Relaxed point defects in ZnBe3Te4 (P-43m)

Each is one defect in a periodic cell, named by the atoms that it adds and removes. Nearby atoms may have rearranged, and its site needn't be the most stable one. Unless it was free, the lattice is the bulk crystal's, which may come from another functional.

Bi in place of one Zn atom (Be18BiTe24Zn5, charge +3), loosely relaxed in r2SCAN:
48
Lattice="-5.7768 -5.7768 5.7768 -5.7768 5.7768 5.7768 -5.7768 0 -11.5537" pbc="T T T"
Te -7.255 1.497 -7.273
Be -8.593 -2.822 -5.829
Zn -5.755 -0.027 -5.784
Zn -11.546 0.06 -5.778
Be -8.593 2.843 -5.7
Te -7.262 -1.488 -4.27
Te -10.034 1.499 -4.268
Te -9.909 -4.149 -4.151
Be -2.967 -0.07 -2.958
Be -8.648 0.004 -2.876
Be -5.778 2.87 -2.879
Be -11.589 -2.819 -2.827
Be -11.477 2.837 -2.833
Te -15.68 -1.628 -1.644
Te -7.261 -4.273 -1.496
Te -10.036 -1.489 -1.49
Te -4.301 -1.5 -1.508
Te -13.035 1.49 -1.485
Te -7.284 1.509 -1.508
Te -10.038 4.271 -1.5
Be -8.665 -2.902 -0.004
Zn -11.517 -0.003 0.025
Zn -5.811 -0.002 -0.037
Be -8.663 2.867 -0.002
Te -10.066 -4.275 1.489
Te -13.025 -1.501 1.5
Te -7.293 -1.488 1.481
Te -10.044 1.508 1.499
Te -4.294 1.489 1.48
Te -7.283 4.273 1.494
Te -1.647 -1.629 1.641
Be -5.742 -2.818 2.82
Be -5.849 2.837 2.83
Be -14.36 -0.069 2.95
Be -8.679 0.006 2.87
Be -2.95 0.081 2.945
Be -11.549 2.872 2.871
Te -7.425 -4.145 4.142
Te -10.065 -1.489 4.261
Te -4.295 -1.496 4.293
Te -7.29 1.496 4.268
Be -8.735 2.843 5.695
Be -8.738 -2.821 5.828
Zn -11.57 -0.023 5.773
Bi -5.778 5.77 5.77
Te -7.257 -1.491 7.257
Te -10.073 1.499 7.267
Be -8.604 0.08 8.604

Bi in place of one Zn atom (Be18BiTe24Zn5, charge -1), loosely relaxed in r2SCAN:
48
Lattice="-5.7768 -5.7768 5.7768 -5.7768 5.7768 5.7768 -5.7768 0 -11.5537" pbc="T T T"
Be -8.67 0.048 -8.588
Te -7.188 1.482 -7.259
Te -10.043 -1.446 -7.224
Zn -11.542 0.051 -5.776
Be -8.675 -2.885 -5.695
Zn -5.732 -0.012 -5.747
Be -8.541 2.839 -5.717
Te -10.055 -4.26 -4.273
Te -7.254 -1.481 -4.253
Te -12.993 -1.445 -4.27
Te -10.022 1.518 -4.253
Te -13.217 4.057 -3.951
Be -11.472 -2.884 -2.896
Be -5.779 -2.879 -2.873
Be -8.636 0.016 -2.874
Be -14.357 0.053 -2.889
Be -2.788 -0.004 -2.802
Be -11.487 2.836 -2.761
Te -15.52 -1.702 -1.656
Te -7.291 -4.237 -1.489
Te -10.028 -1.469 -1.489
Te -4.254 -1.516 -1.505
Te -7.25 1.524 -1.511
Te -10.007 4.288 -1.473
Te -13.026 1.485 -1.403
Zn -5.725 0.025 -0.06
Be -8.666 -2.861 0.012
Be -8.635 2.892 0.006
Zn -11.516 -0.022 0.05
Te -7.26 -1.406 1.439
Te -10.042 -4.27 1.5
Te -13.033 -1.481 1.544
Te -10.038 1.516 1.515
Te -4.23 1.483 1.461
Te -7.258 4.261 1.508
Be -5.72 -2.734 2.837
Be -11.525 -2.868 2.893
Be -8.648 0.018 2.901
Be -14.463 0.078 2.879
Be -5.739 2.892 2.892
Te -7.454 -3.843 4.082
Te -10.102 -1.407 4.299
Te -7.267 1.519 4.277
Bi -6.364 5.276 5.204
Be -8.702 -2.737 5.827
Zn -11.613 0.04 5.807
Be -8.653 2.892 5.803
Te -10.085 1.478 7.314

Bi in place of one Zn atom (Be18BiTe24Zn5, charge -3), relaxed in r2SCAN:
48
Lattice="-5.7768 -5.7768 5.7768 -5.7768 5.7768 5.7768 -5.7768 0 -11.5537" pbc="T T T"
Te -7.39 1.308 -7.382
Zn -5.668 0.017 -5.923
Be -8.736 2.781 -5.932
Be -8.855 -3.027 -5.678
Bi -10.373 -5.01 -4.909
Te -7.118 -1.438 -4.357
Te -10.056 1.424 -4.314
Be -12.098 -3.421 -3.463
Te -10.003 -2.641 -3.282
Be -11.634 2.814 -2.978
Be -5.783 -2.838 -2.869
Be -2.896 -0.006 -2.918
Be -8.509 0.076 -2.911
Te -7.367 -4.305 -1.619
Te -13.104 1.431 -1.584
Te -7.137 1.613 -1.557
Te -10.043 4.165 -1.58
Te -4.281 -1.525 -1.485
Te -9.519 -0.916 -0.916
Zn -5.819 -0.038 -0.027
Zn -11.665 0.072 0.027
Be -8.674 2.86 -0.024
Be -8.52 -2.853 0.067
Te -10.001 -4.275 1.4
Te -13.045 -1.644 1.362
Te -4.313 1.42 1.458
Te -7.294 4.24 1.46
Te -7.163 -1.542 1.612
Te -10.089 1.552 1.561
Be -11.484 -2.87 2.749
Be -14.562 -0.171 2.653
Be -2.959 -0.226 2.819
Be -8.657 -0.005 2.872
Be -5.78 2.819 2.854
Be -5.825 -3.027 2.985
Te -10.112 -1.48 4.167
Te -7.325 -4.421 4.291
Te -4.32 -1.626 4.285
Te -7.287 1.451 4.281
Te -4.38 4.192 4.257
Be -8.797 -2.988 5.584
Zn -11.64 0.009 5.677
Zn -5.804 -0.139 5.798
Be -8.692 2.82 5.819
Te -7.543 -1.577 7.091
Te -7.292 4.205 7.176
Te -10.138 1.415 7.263
Be -8.779 -0.141 8.644

Bi in place of one Zn atom (Be18BiTe24Zn5, charge -2, atomic moments summing to 0.6 μB), loosely relaxed in r2SCAN:
48
Lattice="-5.7768 -5.7768 5.7768 -5.7768 5.7768 5.7768 -5.7768 0 -11.5537" pbc="T T T"
Be -8.501 -0.025 -8.67
Te -7.136 1.451 -7.252
Te -9.929 4.091 -7.25
Te -9.921 -1.382 -7.233
Zn -11.53 -0.006 -5.757
Be -8.573 2.784 -5.763
Be -8.689 -2.926 -5.683
Zn -5.651 0.003 -5.703
Te -10.126 -4.353 -4.342
Te -7.241 -1.509 -4.271
Te -10.013 1.46 -4.238
Te -13.014 4.106 -4.165
Te -13.003 -1.391 -4.15
Be -11.458 -2.929 -2.899
Be -8.624 -0.035 -2.887
Be -11.544 2.789 -2.797
Be -2.679 -0.387 -2.688
Be -14.453 -0.029 -2.743
Te -7.222 1.499 -1.579
Te -7.377 -4.273 -1.473
Te -4.319 -1.7 -1.466
Te -10.039 -1.49 -1.482
Te -10.032 4.23 -1.485
Te -13.061 1.466 -1.382
Bi -0.89 0.016 -0.925
Zn -5.639 0.077 -0.138
Be -8.634 2.812 -0.062
Be -8.674 -2.85 0.047
Zn -11.559 -0.05 0.043
Te -7.224 -1.296 1.354
Te -4.128 1.468 1.424
Te -7.23 4.093 1.439
Te -13.056 -1.523 1.522
Te -10.068 1.497 1.489
Te -9.931 -4.325 1.609
Be -5.656 -2.549 2.838
Be -11.504 -2.86 2.872
Be -14.519 0.027 2.855
Be -8.665 0.05 2.887
Be -11.622 2.818 2.913
Be -5.643 2.781 2.866
Te -7.562 -3.274 3.988
Te -10.194 -1.305 4.32
Te -7.249 1.486 4.298
Be -8.714 -2.553 5.898
Zn -11.689 0.097 5.883
Be -8.677 2.782 5.909
Te -10.13 1.469 7.418

Bi in place of one Zn atom (Be18BiTe24Zn5, atomic moments summing to 0.6 μB), relaxed in r2SCAN:
48
Lattice="-5.7768 -5.7768 5.7768 -5.7768 5.7768 5.7768 -5.7768 0 -11.5537" pbc="T T T"
Be -8.708 0.017 -8.605
Te -7.219 1.449 -7.292
Te -10.074 -1.483 -7.24
Zn -11.541 0.037 -5.777
Zn -5.753 -0.041 -5.793
Be -8.671 -2.897 -5.739
Be -8.548 2.807 -5.733
Te -10.045 -4.264 -4.269
Te -13.012 -1.479 -4.308
Te -7.26 -1.493 -4.278
Te -10.028 1.497 -4.264
Te -13.228 4.024 -3.961
Be -11.52 -2.895 -2.907
Be -5.77 -2.881 -2.888
Be -14.362 0.024 -2.922
Be -8.648 -0.002 -2.89
Be -2.917 0.054 -2.93
Be -11.492 2.8 -2.766
Te -15.522 -1.737 -1.681
Te -7.295 -4.246 -1.507
Te -10.053 -1.483 -1.513
Te -4.241 -1.5 -1.51
Te -7.271 1.52 -1.522
Te -10.007 4.265 -1.486
Te -13.038 1.449 -1.422
Zn -5.761 0.017 -0.089
Be -8.679 -2.862 -0.02
Zn -11.512 -0.034 0.048
Be -8.638 2.887 0.015
Te -10.092 -4.255 1.45
Te -7.276 -1.418 1.424
Te -4.253 1.464 1.435
Te -13.046 -1.497 1.521
Te -10.04 1.514 1.508
Te -7.266 4.284 1.521
Be -5.761 -2.764 2.81
Be -5.733 2.845 2.843
Be -11.553 -2.872 2.884
Be -14.453 0.032 2.877
Be -8.655 0.028 2.888
Te -7.492 -3.922 4.048
Te -10.112 -1.417 4.272
Te -7.26 1.521 4.282
Bi -6.169 5.402 5.387
Be -8.734 -2.765 5.787
Zn -11.626 0.032 5.772
Be -8.699 2.841 5.813
Te -10.103 1.461 7.299

Bi in place of one Zn atom (Be36BiTe48Zn11, charge +1), relaxed in r2SCAN:
96
Lattice="5.7768 11.5537 5.7768 5.7768 5.7768 -11.5537 -5.7768 11.5537 -5.7768" pbc="T T T"
Be 0.019 14.381 -14.372
Te 4.275 13.056 -13.053
Te 1.501 15.831 -13.042
Be 2.835 8.731 -11.525
Zn 0.02 11.573 -11.536
Be -2.883 14.448 -11.541
Be 2.899 14.439 -11.544
Zn 0.008 17.346 -11.545
Be 2.888 20.226 -11.539
Te -1.491 15.84 -10.057
Te 4.282 15.83 -10.056
Te 4.281 21.616 -10.054
Te 4.279 10.072 -10.05
Te 1.512 13.06 -10.048
Te 1.505 18.837 -10.047
Be 0.012 8.671 -8.66
Be -2.818 11.579 -8.729
Be 2.885 11.558 -8.653
Be 0.012 14.448 -8.674
Be 5.772 14.435 -8.668
Be 2.893 17.325 -8.672
Be 5.77 20.221 -8.666
Be 2.884 23.091 -8.656
Be 2.823 5.801 -8.592
Be 5.753 8.733 -8.598
Te 4.272 7.287 -7.265
Te 1.496 10.063 -7.269
Te -1.489 13.063 -7.282
Te 4.271 13.06 -7.279
Te 1.509 15.825 -7.29
Te 7.269 15.83 -7.276
Te 4.275 18.834 -7.288
Te 1.492 21.609 -7.272
Te 7.254 21.64 -7.282
Te 7.274 10.096 -7.237
Te 4.265 24.58 -7.238
Zn 0.017 5.797 -5.757
Be -2.819 8.605 -5.757
Be 2.878 8.672 -5.765
Zn 0.008 11.569 -5.769
Zn 5.731 11.56 -5.758
Be 2.889 14.442 -5.778
Be 8.595 14.378 -5.788
Be -2.821 14.509 -5.799
Zn 0.02 17.335 -5.823
Zn 5.77 17.341 -5.786
Be 2.896 20.221 -5.792
Te 1.505 7.284 -4.264
Te 4.265 10.048 -4.271
Te -1.488 10.056 -4.277
Te 7.238 13.023 -4.257
Te 1.507 13.06 -4.27
Te 4.282 15.833 -4.287
Te -1.461 15.874 -4.28
Te 1.519 18.801 -4.317
Te 7.275 18.833 -4.277
Te 4.311 21.602 -4.306
Te -4.105 13.244 -4.104
Te 9.854 15.648 -4.075
Be -0.012 20.155 -2.958
Be 0.029 2.953 -2.941
Be -2.882 5.778 -2.883
Be 2.899 5.78 -2.892
Be 0.006 8.661 -2.877
Be 5.776 8.666 -2.887
Be 2.884 11.547 -2.884
Be 0.013 14.448 -2.889
Be 5.761 14.444 -2.882
Be 2.898 17.315 -2.895
Be -2.832 11.53 -2.831
Te 1.702 21.424 -1.701
Te 1.506 4.293 -1.498
Te 4.275 7.281 -1.507
Te 1.499 10.052 -1.497
Te -1.477 13.068 -1.476
Te 4.267 13.057 -1.501
Te 1.501 15.838 -1.499
Te 7.246 15.824 -1.464
Te -1.501 18.835 -1.502
Te 4.314 18.804 -1.513
Zn 0.004 5.79 0.003
Be 2.886 8.658 -0.006
Zn -0.003 11.537 -0.006
Zn 5.768 11.563 -0.008
Be 2.888 14.445 -0.007
Zn 0 17.33 -0.004
Bi 0.001 23.078 0.001
Te 1.504 7.282 1.502
Te 4.278 10.053 1.49
Te 1.473 13.061 1.471
Te 7.277 13.057 1.496
Te 4.274 15.861 1.476
Te 1.502 18.832 1.502
Be 2.832 11.527 2.832
Be 2.886 5.781 2.887
Te 4.104 13.242 4.104

Bi in place of one Zn atom (Be36BiTe48Zn11, charge +2, atomic moments summing to 0.6 μB), relaxed in r2SCAN:
96
Lattice="5.7768 11.5537 5.7768 5.7768 5.7768 -11.5537 -5.7768 11.5537 -5.7768" pbc="T T T"
Be 0.057 14.387 -14.369
Te 4.277 13.063 -13.052
Te 1.505 15.839 -13.031
Be 2.825 8.743 -11.505
Zn 0.017 11.584 -11.534
Be 2.905 14.442 -11.539
Be -2.876 14.464 -11.539
Zn 0.012 17.353 -11.532
Be 2.88 20.231 -11.537
Te 4.281 10.081 -10.055
Te -1.488 15.847 -10.055
Te 4.279 15.839 -10.051
Te 4.277 21.619 -10.056
Te 1.514 13.069 -10.045
Te 1.507 18.846 -10.043
Be 0.012 8.688 -8.652
Be -2.82 11.608 -8.723
Be 2.882 11.564 -8.65
Be 5.766 14.439 -8.673
Be 0.016 14.46 -8.672
Be 2.89 17.333 -8.667
Be 5.76 20.228 -8.663
Be 2.886 23.098 -8.664
Be 2.828 5.832 -8.596
Be 5.731 8.74 -8.594
Te 4.275 7.291 -7.257
Te 1.498 10.069 -7.265
Te -1.481 13.067 -7.278
Te 4.267 13.07 -7.283
Te 1.505 15.84 -7.281
Te 7.258 15.839 -7.278
Te 4.271 18.843 -7.284
Te 1.493 21.621 -7.277
Te 7.252 21.643 -7.283
Te 4.264 24.603 -7.258
Te 7.274 10.094 -7.249
Zn 0.019 5.808 -5.76
Be 2.882 8.685 -5.761
Zn 0.021 11.576 -5.764
Zn 5.734 11.574 -5.77
Be 8.592 14.383 -5.821
Be -2.817 14.516 -5.821
Be 2.887 14.452 -5.778
Zn 5.759 17.347 -5.784
Zn 0.007 17.351 -5.819
Be 2.888 20.232 -5.794
Be -2.817 8.61 -5.718
Te 1.508 7.293 -4.264
Te -1.477 10.062 -4.272
Te 4.273 10.063 -4.272
Te 7.251 13.045 -4.26
Te 1.51 13.07 -4.269
Te 4.277 15.844 -4.285
Te -1.472 15.871 -4.28
Te 1.515 18.822 -4.301
Te 7.265 18.841 -4.278
Te 4.297 21.611 -4.295
Te -4.102 13.227 -4.102
Te 9.892 15.673 -4.11
Be -0.046 20.159 -2.96
Be 0.047 2.966 -2.949
Be -2.876 5.786 -2.876
Be 2.902 5.788 -2.896
Be 0.014 8.664 -2.87
Be 5.776 8.675 -2.889
Be 2.887 11.556 -2.887
Be 0.015 14.455 -2.896
Be 5.759 14.457 -2.888
Be 2.889 17.321 -2.891
Be -2.816 11.506 -2.815
Te 1.666 21.449 -1.661
Te 1.5 4.304 -1.495
Te 4.27 7.292 -1.51
Te 1.503 10.061 -1.498
Te -1.481 13.085 -1.48
Te 4.27 13.066 -1.506
Te 1.498 15.841 -1.499
Te 7.259 15.834 -1.479
Te -1.504 18.832 -1.502
Te 4.293 18.828 -1.512
Bi -0.004 0.018 -0.005
Zn 0.007 5.811 0.007
Be 2.882 8.662 -0.01
Zn -0.007 11.537 -0.008
Zn 5.769 11.571 -0.018
Be 2.89 14.451 -0.016
Zn -0.003 17.327 -0.002
Te 1.507 7.291 1.506
Te 4.276 10.063 1.482
Te 1.472 13.078 1.472
Te 7.275 13.063 1.49
Te 4.271 15.866 1.475
Te 1.503 18.826 1.504
Be 2.814 11.506 2.815
Be 2.881 5.784 2.882
Te 4.093 13.239 4.094

Bi in place of one Zn atom (Be18BiTe24Zn5, charge +2, atomic moments summing to 0.6 μB), relaxed in HSE06:
48
Lattice="-5.7768 -5.7768 5.7768 -5.7768 5.7768 5.7768 -5.7768 0 -11.5537" pbc="T T T"
Te -7.26 1.493 -7.275
Be -8.597 -2.824 -5.812
Zn -5.75 -0.02 -5.781
Be -8.603 2.842 -5.717
Te -7.263 -1.487 -4.266
Te -10.039 1.495 -4.271
Te -9.889 -4.118 -4.118
Be -2.957 -0.046 -2.958
Be -8.651 0.008 -2.883
Be -14.386 0.059 -2.94
Be -5.781 2.879 -2.883
Be -11.586 -2.822 -2.828
Be -11.49 2.837 -2.833
Te -7.265 -4.258 -1.491
Te -10.034 -1.487 -1.498
Te -4.284 -1.507 -1.517
Te -13.04 1.492 -1.485
Te -7.284 1.51 -1.512
Te -10.032 4.265 -1.499
Be -8.664 -2.885 -0.003
Zn -11.524 -0.007 0.026
Zn -5.798 -0.007 -0.039
Be -8.663 2.866 -0.002
Te -10.063 -4.258 1.485
Te -13.04 -1.503 1.508
Te -7.292 -1.484 1.488
Te -10.044 1.511 1.506
Te -4.288 1.492 1.48
Te -7.292 4.268 1.491
Te -1.664 -1.663 1.663
Be -5.746 -2.822 2.823
Be -5.838 2.839 2.829
Be -8.676 0.009 2.875
Be -2.943 0.06 2.935
Be -11.549 2.879 2.876
Be -14.371 -0.045 2.95
Te -7.442 -4.116 4.113
Te -10.062 -1.488 4.256
Te -4.284 -1.499 4.284
Te -7.289 1.497 4.265
Be -8.726 2.84 5.715
Be -8.732 -2.823 5.81
Zn -11.574 -0.02 5.769
Zn -5.775 0.032 5.772
Bi -5.778 5.77 5.774
Te -7.267 -1.496 7.264
Te -10.069 1.493 7.271
Te -9.886 -1.664 9.886

Bi in place of one Zn atom (Be18BiTe24Zn5, charge +1), relaxed in HSE06:
48
Lattice="-5.7768 -5.7768 5.7768 -5.7768 5.7768 5.7768 -5.7768 0 -11.5537" pbc="T T T"
Te -7.267 1.463 -7.297
Be -8.613 -2.834 -5.793
Zn -5.754 -0.022 -5.803
Be -8.62 2.823 -5.756
Te -7.257 -1.48 -4.275
Te -10.053 1.489 -4.278
Te -9.882 -4.099 -4.097
Be -2.96 -0.023 -2.961
Be -8.666 0.001 -2.896
Be -5.794 2.878 -2.898
Be -11.581 -2.836 -2.839
Be -11.529 2.82 -2.836
Te -7.267 -4.258 -1.479
Te -10.051 -1.478 -1.494
Te -4.28 -1.518 -1.525
Te -13.06 1.468 -1.476
Te -7.294 1.502 -1.524
Te -10.04 4.249 -1.51
Zn -5.796 -0.014 -0.058
Be -8.675 -2.878 -0.007
Zn -11.55 -0.018 0.037
Be -8.675 2.859 -0.008
Te -10.083 -4.261 1.46
Te -13.071 -1.517 1.507
Te -7.294 -1.473 1.471
Te -10.058 1.501 1.505
Te -4.29 1.469 1.462
Te -7.308 4.255 1.488
Be -5.774 -2.836 2.82
Be -5.828 2.821 2.82
Be -14.392 -0.022 2.944
Be -8.684 0 2.876
Be -2.952 0.01 2.919
Be -11.557 2.878 2.878
Te -7.469 -4.102 4.083
Te -4.117 4.069 4.09
Te -10.091 -1.483 4.254
Te -4.303 -1.512 4.286
Te -7.298 1.484 4.263
Be -8.736 2.819 5.738
Be -8.74 -2.836 5.778
Zn -11.592 -0.023 5.779
Zn -5.785 0.011 5.769
Bi -5.787 5.764 5.772
Te -7.272 -1.511 7.248
Te -10.085 1.461 7.279
Te -7.463 4.068 7.445
Be -8.625 0.009 8.62

Bi in place of one Zn atom (Be18BiTe24Zn5, atomic moments summing to 0.6 μB), relaxed in HSE06:
48
Lattice="-5.7768 -5.7768 5.7768 -5.7768 5.7768 5.7768 -5.7768 0 -11.5537" pbc="T T T"
Be -8.7 0.02 -8.609
Te -10.063 -1.487 -7.254
Te -7.221 1.456 -7.291
Zn -11.547 0.022 -5.779
Zn -5.754 -0.045 -5.787
Be -8.673 -2.897 -5.742
Be -8.554 2.813 -5.733
Te -10.054 -4.271 -4.282
Te -13.025 -1.484 -4.297
Te -7.271 -1.501 -4.27
Te -10.028 1.491 -4.267
Te -13.226 4.028 -3.972
Be -11.522 -2.897 -2.912
Be -5.769 -2.877 -2.887
Be -14.368 0.025 -2.918
Be -8.645 0.001 -2.888
Be -2.916 0.056 -2.926
Be -11.491 2.806 -2.775
Te -15.533 -1.733 -1.679
Te -7.294 -4.244 -1.508
Te -10.045 -1.492 -1.525
Te -4.235 -1.502 -1.514
Te -7.268 1.522 -1.519
Te -10.004 4.264 -1.491
Te -13.042 1.46 -1.434
Zn -5.76 0.008 -0.071
Be -8.674 -2.859 -0.019
Zn -11.52 -0.037 0.033
Be -8.639 2.89 0.015
Te -7.283 -1.43 1.445
Te -10.086 -4.25 1.452
Te -13.048 -1.498 1.523
Te -10.045 1.516 1.505
Te -4.259 1.476 1.454
Te -7.273 4.284 1.526
Be -5.755 -2.772 2.813
Be -11.552 -2.87 2.884
Be -14.454 0.036 2.873
Be -8.659 0.032 2.886
Be -5.743 2.854 2.851
Te -7.491 -3.923 4.05
Te -10.094 -1.431 4.266
Te -7.264 1.521 4.279
Bi -6.164 5.415 5.394
Be -8.731 -2.773 5.792
Zn -11.615 0.022 5.778
Be -8.691 2.848 5.806
Te -10.088 1.471 7.293

Bi in place of one Zn atom (Be18BiTe24Zn5, charge -1), relaxed in HSE06:
48
Lattice="-5.7768 -5.7768 5.7768 -5.7768 5.7768 5.7768 -5.7768 0 -11.5537" pbc="T T T"
Be -8.665 0.049 -8.594
Te -7.195 1.493 -7.264
Te -10.024 -1.454 -7.234
Zn -11.539 0.032 -5.768
Zn -5.727 -0.008 -5.758
Be -8.678 -2.89 -5.687
Be -8.545 2.842 -5.715
Te -10.07 -4.276 -4.29
Te -13.005 -1.453 -4.252
Te -7.256 -1.479 -4.255
Te -10.019 1.513 -4.248
Te -13.218 4.053 -3.955
Be -11.466 -2.89 -2.901
Be -5.784 -2.873 -2.871
Be -8.633 0.015 -2.872
Be -14.363 0.054 -2.884
Be -2.783 -0.006 -2.793
Be -11.486 2.838 -2.765
Te -15.522 -1.708 -1.658
Te -7.292 -4.234 -1.485
Te -10.024 -1.473 -1.494
Te -4.246 -1.524 -1.508
Te -7.253 1.532 -1.515
Te -9.996 4.285 -1.482
Te -13.032 1.495 -1.409
Zn -5.729 0.025 -0.062
Be -8.665 -2.856 0.014
Zn -11.519 -0.021 0.045
Be -8.636 2.893 0.007
Te -10.035 -4.266 1.504
Te -13.037 -1.48 1.549
Te -7.26 -1.411 1.451
Te -10.039 1.524 1.522
Te -4.239 1.493 1.472
Te -7.266 4.259 1.514
Be -5.717 -2.737 2.841
Be -11.524 -2.865 2.889
Be -8.647 0.023 2.902
Be -14.465 0.088 2.874
Be -5.743 2.894 2.895
Te -7.465 -3.831 4.075
Te -10.09 -1.416 4.293
Te -7.263 1.518 4.282
Bi -6.366 5.28 5.201
Be -8.702 -2.739 5.833
Zn -11.609 0.037 5.807
Be -8.65 2.891 5.804
Te -10.076 1.486 7.311

Bi in place of one Zn atom (Be18BiTe24Zn5, charge -2, atomic moments summing to 0.6 μB), loosely relaxed in HSE06:
48
Lattice="-5.7768 -5.7768 5.7768 -5.7768 5.7768 5.7768 -5.7768 0 -11.5537" pbc="T T T"
Be -8.5 -0.02 -8.668
Te -7.138 1.457 -7.252
Te -9.921 4.08 -7.252
Te -9.91 -1.389 -7.241
Zn -11.531 -0.012 -5.757
Be -8.567 2.783 -5.755
Be -8.68 -2.922 -5.686
Zn -5.648 0 -5.698
Te -10.116 -4.335 -4.33
Te -7.243 -1.519 -4.261
Te -10.006 1.465 -4.229
Te -13.023 4.104 -4.161
Te -13.013 -1.396 -4.138
Be -11.461 -2.921 -2.89
Be -8.624 -0.04 -2.889
Be -11.544 2.792 -2.798
Be -2.714 -0.403 -2.719
Be -14.459 -0.027 -2.742
Te -7.236 1.497 -1.583
Te -7.376 -4.274 -1.488
Te -4.318 -1.711 -1.473
Te -10.023 -1.501 -1.482
Te -10.026 4.224 -1.493
Te -13.067 1.473 -1.395
Bi -0.937 0.014 -0.967
Zn -5.628 0.083 -0.14
Be -8.637 2.808 -0.064
Be -8.661 -2.86 0.048
Zn -11.55 -0.051 0.032
Te -7.223 -1.3 1.351
Te -4.121 1.487 1.444
Te -7.241 4.076 1.446
Te -13.049 -1.528 1.528
Te -10.058 1.496 1.494
Te -9.93 -4.319 1.617
Be -5.649 -2.544 2.838
Be -11.503 -2.861 2.887
Be -14.517 0.022 2.854
Be -8.659 0.043 2.888
Be -11.619 2.811 2.911
Be -5.649 2.785 2.874
Te -7.56 -3.249 3.99
Te -10.195 -1.298 4.322
Te -7.257 1.49 4.295
Be -8.716 -2.545 5.903
Zn -11.698 0.097 5.893
Be -8.674 2.789 5.905
Te -10.116 1.484 7.421

Bi in place of one Zn atom (Be18BiTe24Zn5, charge -3), relaxed in HSE06:
48
Lattice="-5.7768 -5.7768 5.7768 -5.7768 5.7768 5.7768 -5.7768 0 -11.5537" pbc="T T T"
Te -7.412 1.299 -7.389
Zn -5.682 0.004 -5.921
Be -8.738 2.783 -5.936
Be -8.848 -3.028 -5.686
Bi -10.364 -4.99 -4.901
Te -7.138 -1.458 -4.349
Te -10.053 1.429 -4.319
Be -12.104 -3.417 -3.454
Te -10.012 -2.631 -3.274
Be -11.635 2.816 -2.986
Be -5.778 -2.841 -2.872
Be -2.892 -0.005 -2.911
Be -8.51 0.076 -2.916
Te -7.375 -4.29 -1.629
Te -13.113 1.439 -1.6
Te -7.142 1.612 -1.566
Te -10.041 4.161 -1.589
Te -4.272 -1.531 -1.489
Te -9.481 -0.901 -0.902
Zn -5.817 -0.043 -0.023
Zn -11.667 0.078 0.022
Be -8.671 2.862 -0.029
Be -8.52 -2.856 0.073
Te -10.002 -4.274 1.413
Te -13.054 -1.645 1.362
Te -4.31 1.428 1.465
Te -7.298 4.238 1.466
Te -7.171 -1.555 1.625
Te -10.083 1.551 1.553
Be -14.564 -0.167 2.649
Be -11.49 -2.865 2.749
Be -2.96 -0.233 2.809
Be -8.657 -0.003 2.872
Be -5.78 2.823 2.862
Be -5.826 -3.033 2.993
Te -10.103 -1.487 4.162
Te -7.317 -4.431 4.306
Te -4.308 -1.639 4.274
Te -7.29 1.452 4.284
Te -4.383 4.202 4.266
Be -8.794 -2.992 5.583
Zn -11.649 0.013 5.672
Zn -5.798 -0.149 5.797
Be -8.687 2.826 5.825
Te -7.549 -1.587 7.092
Te -7.277 4.22 7.165
Te -10.134 1.42 7.269
Be -8.782 -0.144 8.64

Bi in place of one Zn atom (Be18BiTe24Zn5, charge +3), loosely relaxed in HSE06:
48
Lattice="-5.7768 -5.7768 5.7768 -5.7768 5.7768 5.7768 -5.7768 0 -11.5537" pbc="T T T"
Te -7.262 1.513 -7.26
Be -8.59 -2.818 -5.841
Zn -5.757 -0.031 -5.768
Be -8.597 2.848 -5.684
Te -13.051 -1.489 -4.278
Te -7.277 -1.502 -4.263
Te -10.036 1.492 -4.268
Te -9.906 -4.144 -4.151
Be -2.968 -0.079 -2.959
Be -8.647 0.002 -2.877
Be -5.779 2.868 -2.873
Be -11.599 -2.816 -2.824
Be -11.464 2.844 -2.837
Te -15.674 -1.627 -1.647
Te -7.269 -4.267 -1.507
Te -10.023 -1.506 -1.504
Te -4.303 -1.505 -1.516
Te -13.03 1.506 -1.5
Te -7.286 1.505 -1.506
Te -10.031 4.267 -1.496
Be -8.664 -2.906 -0.001
Zn -11.511 -0.008 0.008
Zn -5.811 -0.009 -0.021
Be -8.663 2.861 -0.001
Te -10.059 -4.269 1.502
Te -13.021 -1.501 1.506
Te -7.302 -1.502 1.496
Te -10.042 1.505 1.5
Te -4.301 1.505 1.496
Te -7.291 4.271 1.488
Te -1.654 -1.626 1.644
Be -5.734 -2.818 2.817
Be -5.864 2.846 2.833
Be -8.681 0.003 2.871
Be -2.946 0.101 2.947
Be -11.55 2.869 2.866
Be -14.359 -0.077 2.952
Te -7.428 -4.141 4.144
Te -10.049 -1.506 4.254
Te -4.276 -1.496 4.27
Te -7.293 1.494 4.262
Be -8.732 2.848 5.681
Be -8.741 -2.817 5.841
Zn -11.568 -0.029 5.755
Zn -5.774 0.041 5.77
Te -10.065 1.513 7.256
Be -8.607 0.098 8.603
Bi -11.55 0 11.545
